Relaxed structures: In0.1875Ga0.8125As/Al0.3125Ga0.6875As0.0625P0.9375 on GaAs(001)

Each layer is strained to the substrate's lattice, and an alloy is one quasirandom cell.

Bulk Al0.3125Ga0.6875As0.0625P0.9375, strained in its (001) plane (5 Al, 1 As, 11 Ga and 15 P atoms), relaxed in r2SCAN+rVV10:
32
Lattice="7.9917 0 0 0 7.9917 0 0 0 10.5447" pbc="T T T"
Al -0.001 3.998 0.66
Ga 3.995 3.997 0.658
Ga 0.007 7.991 0.667
Ga 3.989 7.99 0.668
P 1.997 0 1.979
P 5.995 0 1.981
P 1.998 3.997 1.977
P 5.993 3.996 1.98
Al 2 1.991 3.286
Al 5.993 1.997 3.294
Ga 1.998 6.002 3.285
Al 5.992 5.995 3.292
P 0.007 1.99 4.596
P 3.989 1.987 4.599
P 0.007 6 4.599
P 3.988 6.002 4.602
Ga 0.045 3.996 5.9
Al 3.949 3.995 5.894
Ga 0.004 7.991 5.932
Ga 3.992 7.99 5.934
P 5.994 -0.001 7.248
As 5.992 3.997 7.247
P 1.999 0 7.251
P 1.999 3.996 7.253
Ga 1.996 1.993 8.569
Ga 5.996 1.954 8.602
Ga 1.996 5.998 8.569
Ga 5.996 6.039 8.602
P 0.008 1.99 9.901
P 3.989 1.99 9.896
P 0.007 6.003 9.899
P 3.99 6.002 9.895

A superlattice of the two layers (9 Al, 25 As, 35 Ga, 4 In and 23 P atoms), relaxed in r2SCAN:
96
Lattice="7.9917 0 0 0 7.9917 0 0 0 33.2486" pbc="T T T"
Ga 0 3.998 0.744
Ga 3.996 3.997 0.706
Ga 3.994 7.991 0.705
In 0 0.002 0.751
As 2.116 0.001 2.236
As 5.875 0 2.235
As 2.025 3.996 2.155
As 5.967 3.998 2.155
Ga 2.056 2.015 3.607
Ga 5.934 2.015 3.606
Ga 2.056 5.978 3.607
Ga 5.935 5.978 3.608
As -0.001 2 4.907
As 0 5.993 4.908
As 3.996 2.011 5.121
As 3.995 5.982 5.122
In 0 0.001 6.541
In 0 3.996 6.543
Ga 3.996 0.001 6.559
Ga 3.996 3.996 6.553
As 2.088 0 8.084
As 5.904 0 8.084
As 2.102 3.996 8.063
As 5.89 3.996 8.064
Ga 2.052 2.012 9.484
Ga 5.939 2.012 9.484
Ga 2.052 5.981 9.484
Ga 5.939 5.981 9.485
As 0 2.085 10.817
As 0 5.907 10.817
As 3.995 1.996 10.977
As 3.996 5.997 10.977
Ga 0.001 3.996 12.336
In 0 0 12.35
Ga 3.996 0 12.402
Ga 3.996 3.996 12.39
As 1.987 3.996 13.794
As 6.005 3.996 13.792
As 2.077 0 13.889
As 5.914 0.001 13.887
Ga 2.005 2.018 15.256
Ga 5.987 2.019 15.254
Ga 2.005 5.974 15.255
Ga 5.987 5.973 15.252
As 0 2.008 16.662
As 3.997 2.022 16.681
As 3.998 5.968 16.679
As 7.99 5.984 16.66
Ga 3.996 3.997 18.117
Al 7.991 3.998 18.092
Ga 3.999 7.989 18.069
Ga 7.989 7.99 18.067
P 5.997 0 19.405
P 1.99 3.995 19.419
P 6.002 3.996 19.427
P 1.996 7.991 19.382
Al 1.996 1.983 20.717
Al 5.996 1.992 20.732
Ga 1.995 6.008 20.716
Al 5.995 5.999 20.73
P 0.009 1.987 22.035
P 3.988 1.985 22.033
P 0.008 6.003 22.038
P 3.987 6.003 22.037
Ga 0.047 3.995 23.343
Al 3.948 3.994 23.334
Ga 0.006 7.991 23.374
Ga 3.991 7.99 23.375
P 1.997 0 24.695
P 1.999 3.995 24.701
As 5.991 3.997 24.692
P 5.995 7.991 24.689
Ga 5.997 1.949 26.049
Ga 1.995 1.989 26.021
Ga 1.995 6.002 26.021
Ga 5.997 6.043 26.049
P 3.989 1.979 27.343
P 3.99 6.012 27.343
P 0.007 1.985 27.359
P 0.007 6.006 27.358
Ga 3.995 3.996 28.627
Al 7.991 3.997 28.659
Ga 0.009 7.99 28.687
Ga 3.986 7.99 28.687
P 1.996 0 30.02
P 5.996 0 30.006
P 2.016 3.994 29.953
P 5.975 3.995 29.955
Al 2.011 2.022 31.302
Al 5.981 2.019 31.294
Ga 2.011 5.97 31.297
Al 5.981 5.973 31.291
P 3.998 2 32.627
P 7.99 2.1 32.572
P 7.99 5.896 32.576
P 3.997 5.991 32.628
